Relaxed structures from a DFT study of Cu(hfac)2 adsorbed on Al-terminated θ-CuAl2(001)

They can include metastable forms and reference structures, such as a clean host or a free molecule. Learned potentials proposed many of the starting structures, and made any amorphous part.

A slab (Al80C10Cu31F12H2O4), relaxed in rev-vdW-DF2 with the first 60 atoms held:
139
Lattice="13.5152 0 0 0 13.5152 0 0 0 25" pbc="T T F"
Al 2.275 0.068 6
Al 5.474 0.428 6
Al 13.447 2.275 6
Al 3.131 2.635 6
Al 7.681 2.771 6
Al 10.88 3.131 6
Al 5.338 4.978 6
Al 8.537 5.338 6
Al 13.087 5.474 6
Al 2.771 5.834 6
Al 10.744 7.681 6
Al 0.428 8.041 6
Al 4.978 8.177 6
Al 8.177 8.537 6
Al 2.635 10.384 6
Al 5.834 10.744 6
Al 10.384 10.88 6
Al 0.068 11.24 6
Al 8.041 13.087 6
Al 11.24 13.447 6
Cu 0 0 7.218
Cu 9.461 1.352 7.218
Cu 5.406 2.703 7.218
Cu 1.352 4.055 7.218
Cu 10.812 5.406 7.218
Cu 6.758 6.758 7.218
Cu 2.703 8.109 7.218
Cu 12.164 9.461 7.218
Cu 8.109 10.812 7.218
Cu 4.055 12.164 7.218
Al 3.987 0.924 8.435
Al 7.186 1.284 8.435
Al 11.736 1.419 8.435
Al 1.419 1.779 8.435
Al 9.393 3.627 8.435
Al 12.591 3.987 8.435
Al 3.627 4.122 8.435
Al 6.826 4.482 8.435
Al 1.284 6.33 8.435
Al 4.482 6.69 8.435
Al 9.033 6.826 8.435
Al 12.232 7.186 8.435
Al 6.69 9.033 8.435
Al 9.889 9.393 8.435
Al 0.924 9.529 8.435
Al 4.122 9.889 8.435
Al 12.096 11.736 8.435
Al 1.779 12.096 8.435
Al 6.33 12.232 8.435
Al 9.529 12.591 8.435
Cu 0 0 9.653
Cu 9.461 1.352 9.653
Cu 5.406 2.703 9.653
Cu 1.352 4.055 9.653
Cu 10.812 5.406 9.653
Cu 6.758 6.758 9.653
Cu 2.703 8.109 9.653
Cu 12.164 9.461 9.653
Cu 8.109 10.812 9.653
Cu 4.055 12.164 9.653
Al 10.409 10.929 10.73
Al 2.289 0.071 10.811
Al 5.472 0.425 10.819
Al 13.438 2.284 10.812
Al 3.115 2.619 10.813
Al 7.694 2.798 10.774
Al 10.912 3.117 10.798
Al 5.315 5.016 10.812
Al 2.765 5.845 10.803
Al 10.667 7.712 10.802
Al 5.007 8.209 10.789
Al 2.654 10.386 10.835
Al 5.841 10.727 10.808
Al 0.112 11.227 10.781
Al 7.996 13.087 10.801
Al 11.255 13.436 10.778
Al 8.545 5.353 10.858
Al 13.101 5.459 10.912
Al 0.434 7.981 10.855
Al 8.146 8.55 10.923
Cu 9.44 1.294 12.079
Cu 5.393 2.697 12.113
Cu 10.815 5.42 12.117
Cu 2.722 8.13 12.118
Cu 12.191 9.431 12.122
Cu 8.099 10.816 12.105
Cu 4.065 12.156 12.122
Cu 0.014 13.511 12.099
Cu 1.36 4.082 12.165
Cu 6.832 6.778 12.18
Al 11.708 1.387 13.045
Al 6.907 4.396 13.031
Al 12.307 7.173 13.044
Al 9.944 9.494 13.019
Al 9.649 12.541 12.993
Al 3.945 0.921 13.098
Al 7.173 1.266 13.096
Al 1.469 1.753 13.081
Al 9.388 3.487 13.1
Al 3.707 4.198 13.05
Al 4.578 6.764 13.118
Al 0.978 9.615 13.066
Al 4.315 9.849 13.054
Al 12.135 11.722 13.087
Al 1.778 12.081 13.097
Al 6.342 12.278 13.094
Al 12.667 3.825 13.239
Al 1.865 6.208 13.415
Al 9.02 6.652 13.389
Al 6.797 9.051 13.431
O 9.331 8.32 14.325
Cu 10.814 5.073 14.503
O 12.921 6.843 14.663
O 8.882 5.82 15.03
O 12.534 4.055 15.06
C 0.719 6.57 15.134
C 8.097 8.699 15.069
F 1.011 8.976 15.288
F 9.212 10.818 15.367
C 0.025 4.281 15.947
C 0.82 5.363 15.995
C 8.035 6.338 15.954
C 7.609 7.612 15.955
C 1.169 7.756 15.974
C 8.453 9.861 15.992
F 0.534 1.971 16.158
F 6.745 4.364 16.233
F 2.477 7.687 16.31
F 7.329 10.469 16.445
H 1.625 5.356 16.733
H 6.865 7.91 16.696
C 0.218 3.106 16.872
C 7.502 5.298 16.903
F 0.463 7.925 17.107
F 9.175 9.492 17.079
F 8.506 4.614 17.499
F 12.599 2.817 17.553
F 1.209 3.292 17.768
F 6.717 5.821 17.867

A slab (Al80C10Cu31F12H2O4), relaxed in rev-vdW-DF2 with the first 60 atoms held:
139
Lattice="13.5152 0 0 0 13.5152 0 0 0 25" pbc="T T F"
Al 2.275 0.068 6
Al 5.474 0.428 6
Al 13.447 2.275 6
Al 3.131 2.635 6
Al 7.681 2.771 6
Al 10.88 3.131 6
Al 5.338 4.978 6
Al 8.537 5.338 6
Al 13.087 5.474 6
Al 2.771 5.834 6
Al 10.744 7.681 6
Al 0.428 8.041 6
Al 4.978 8.177 6
Al 8.177 8.537 6
Al 2.635 10.384 6
Al 5.834 10.744 6
Al 10.384 10.88 6
Al 0.068 11.24 6
Al 8.041 13.087 6
Al 11.24 13.447 6
Cu 0 0 7.218
Cu 9.461 1.352 7.218
Cu 5.406 2.703 7.218
Cu 1.352 4.055 7.218
Cu 10.812 5.406 7.218
Cu 6.758 6.758 7.218
Cu 2.703 8.109 7.218
Cu 12.164 9.461 7.218
Cu 8.109 10.812 7.218
Cu 4.055 12.164 7.218
Al 3.987 0.924 8.435
Al 7.186 1.284 8.435
Al 11.736 1.419 8.435
Al 1.419 1.779 8.435
Al 9.393 3.627 8.435
Al 12.591 3.987 8.435
Al 3.627 4.122 8.435
Al 6.826 4.482 8.435
Al 1.284 6.33 8.435
Al 4.482 6.69 8.435
Al 9.033 6.826 8.435
Al 12.232 7.186 8.435
Al 6.69 9.033 8.435
Al 9.889 9.393 8.435
Al 0.924 9.529 8.435
Al 4.122 9.889 8.435
Al 12.096 11.736 8.435
Al 1.779 12.096 8.435
Al 6.33 12.232 8.435
Al 9.529 12.591 8.435
Cu 0 0 9.653
Cu 9.461 1.352 9.653
Cu 5.406 2.703 9.653
Cu 1.352 4.055 9.653
Cu 10.812 5.406 9.653
Cu 6.758 6.758 9.653
Cu 2.703 8.109 9.653
Cu 12.164 9.461 9.653
Cu 8.109 10.812 9.653
Cu 4.055 12.164 9.653
Al 2.272 0.075 10.807
Al 5.478 0.417 10.805
Al 13.421 2.289 10.817
Al 3.106 2.606 10.801
Al 10.906 3.119 10.764
Al 5.329 4.984 10.79
Al 2.776 5.829 10.794
Al 10.723 7.694 10.767
Al 5.003 8.207 10.799
Al 8.206 8.524 10.817
Al 2.631 10.394 10.805
Al 5.837 10.738 10.807
Al 10.399 10.896 10.789
Al 0.102 11.244 10.79
Al 8.007 13.082 10.791
Al 11.226 13.43 10.791
Al 7.677 2.826 10.89
Al 8.525 5.326 10.935
Al 13.099 5.486 10.933
Al 0.432 7.985 10.888
Cu 13.503 0.011 12.109
Cu 9.399 1.32 12.097
Cu 5.392 2.684 12.118
Cu 10.813 5.408 12.096
Cu 2.716 8.125 12.117
Cu 12.229 9.486 12.096
Cu 8.121 10.801 12.108
Cu 4.054 12.164 12.105
Cu 1.305 4.075 12.174
Cu 6.805 6.74 12.171
Al 11.692 1.431 13.031
Al 9.94 9.394 13.035
Al 3.916 0.92 13.076
Al 7.121 1.168 13.07
Al 1.439 1.763 13.104
Al 9.52 3.509 13.136
Al 3.617 4.135 13.063
Al 4.5 6.677 13.064
Al 6.664 9.052 13.1
Al 0.99 9.641 13.07
Al 4.189 9.893 13.076
Al 12.062 11.759 13.076
Al 1.777 12.112 13.099
Al 6.331 12.214 13.1
Al 9.567 12.563 13.075
Al 12.104 7.299 13.151
Al 12.579 3.892 13.274
Al 6.457 4.553 13.309
Al 1.681 6.25 13.328
Al 9.041 6.939 13.27
Cu 10.785 5.408 14.511
O 8.821 3.828 14.734
O 12.844 7.017 14.731
C 7.483 4.149 15.104
O 12.426 4.209 15.072
O 9.174 6.647 15.077
C 0.653 6.668 15.115
F 7.122 1.748 15.226
F 1.058 9.062 15.242
C 6.946 2.979 15.91
C 13.446 4.4 15.949
C 8.144 6.436 15.937
C 1.208 7.829 15.924
C 7.35 5.354 15.968
C 0.75 5.464 15.985
F 7.655 8.752 16.127
F 0.372 2.077 16.16
F 5.623 3.074 16.159
F 2.53 7.709 16.176
H 1.564 5.445 16.712
H 6.526 5.357 16.683
C 0.103 3.223 16.875
C 7.928 7.614 16.854
F 7.572 2.781 17.082
F 0.584 8.035 17.096
F 12.491 2.97 17.579
F 9.034 7.891 17.584
F 6.897 7.44 17.708
F 1.117 3.382 17.752

A slab (Al80C10Cu31F12H2O4), relaxed in rev-vdW-DF2 with the first 60 atoms held:
139
Lattice="13.5152 0 0 0 13.5152 0 0 0 25" pbc="T T F"
Al 2.275 0.068 6
Al 5.474 0.428 6
Al 13.447 2.275 6
Al 3.131 2.635 6
Al 7.681 2.771 6
Al 10.88 3.131 6
Al 5.338 4.978 6
Al 8.537 5.338 6
Al 13.087 5.474 6
Al 2.771 5.834 6
Al 10.744 7.681 6
Al 0.428 8.041 6
Al 4.978 8.177 6
Al 8.177 8.537 6
Al 2.635 10.384 6
Al 5.834 10.744 6
Al 10.384 10.88 6
Al 0.068 11.24 6
Al 8.041 13.087 6
Al 11.24 13.447 6
Cu 0 0 7.218
Cu 9.461 1.352 7.218
Cu 5.406 2.703 7.218
Cu 1.352 4.055 7.218
Cu 10.812 5.406 7.218
Cu 6.758 6.758 7.218
Cu 2.703 8.109 7.218
Cu 12.164 9.461 7.218
Cu 8.109 10.812 7.218
Cu 4.055 12.164 7.218
Al 3.987 0.924 8.435
Al 7.186 1.284 8.435
Al 11.736 1.419 8.435
Al 1.419 1.779 8.435
Al 9.393 3.627 8.435
Al 12.591 3.987 8.435
Al 3.627 4.122 8.435
Al 6.826 4.482 8.435
Al 1.284 6.33 8.435
Al 4.482 6.69 8.435
Al 9.033 6.826 8.435
Al 12.232 7.186 8.435
Al 6.69 9.033 8.435
Al 9.889 9.393 8.435
Al 0.924 9.529 8.435
Al 4.122 9.889 8.435
Al 12.096 11.736 8.435
Al 1.779 12.096 8.435
Al 6.33 12.232 8.435
Al 9.529 12.591 8.435
Cu 0 0 9.653
Cu 9.461 1.352 9.653
Cu 5.406 2.703 9.653
Cu 1.352 4.055 9.653
Cu 10.812 5.406 9.653
Cu 6.758 6.758 9.653
Cu 2.703 8.109 9.653
Cu 12.164 9.461 9.653
Cu 8.109 10.812 9.653
Cu 4.055 12.164 9.653
Al 0.414 7.982 10.738
Al 2.248 0.033 10.83
Al 3.095 2.583 10.781
Al 7.674 2.784 10.826
Al 10.925 3.118 10.779
Al 5.291 4.984 10.78
Al 8.547 5.317 10.821
Al 10.751 7.692 10.821
Al 5.004 8.217 10.79
Al 8.211 8.535 10.793
Al 5.811 10.749 10.806
Al 10.402 10.929 10.778
Al 7.998 13.1 10.805
Al 11.245 13.462 10.814
Al 5.437 0.416 10.858
Al 13.474 2.284 10.915
Al 13.099 5.455 10.882
Al 2.719 5.849 10.898
Al 2.632 10.418 10.905
Al 0.116 11.249 10.886
Cu 9.417 1.362 12.108
Cu 5.391 2.694 12.131
Cu 1.37 4.065 12.087
Cu 10.834 5.434 12.139
Cu 6.795 6.747 12.1
Cu 2.746 8.15 12.056
Cu 12.177 9.502 12.109
Cu 8.107 10.829 12.094
Cu 13.507 0.035 12.175
Cu 3.974 12.175 12.213
Al 4.542 6.584 13.031
Al 12.403 7.218 13.021
Al 6.671 9.043 13.022
Al 3.765 1.067 13.052
Al 7.133 1.187 13.079
Al 11.676 1.482 13.063
Al 9.386 3.644 13.096
Al 3.616 4.125 13.1
Al 6.863 4.469 13.086
Al 9.079 6.937 13.069
Al 0.898 9.387 13.082
Al 9.897 9.43 13.088
Al 12.03 11.777 13.109
Al 6.308 12.214 13.117
Al 9.558 12.589 13.066
Al 12.486 3.947 13.218
Al 4.191 9.912 13.274
Al 1.851 12.681 13.501
Al 1.188 2.018 13.569
Al 0.948 5.862 13.851
Cu 2.87 7.839 14.398
O 1.214 10.125 14.627
O 13.5 4.439 14.739
O 3.926 9.668 15.056
C 1.465 11.407 15.155
F 12.557 11.681 15.214
C 0.79 3.344 15.277
O 1.976 6.189 15.348
C 2.09 3.827 15.83
C 2.548 5.103 15.914
C 3.714 10.634 15.984
C 0.25 11.757 15.993
F 12.367 2.144 16.08
C 2.653 11.458 16.052
F 4.546 6.382 16.241
F 6.027 11.078 16.279
H 2.674 3.07 16.355
C 13.511 2.785 16.46
F 0.273 13 16.482
C 3.739 5.432 16.797
H 2.657 12.227 16.826
C 4.871 10.745 16.946
F 0.015 10.907 17.004
F 4.507 4.351 17.053
F 0.741 1.895 17.163
F 13.126 3.754 17.328
F 5.118 9.567 17.565
F 4.684 11.685 17.897
F 3.319 5.935 17.982
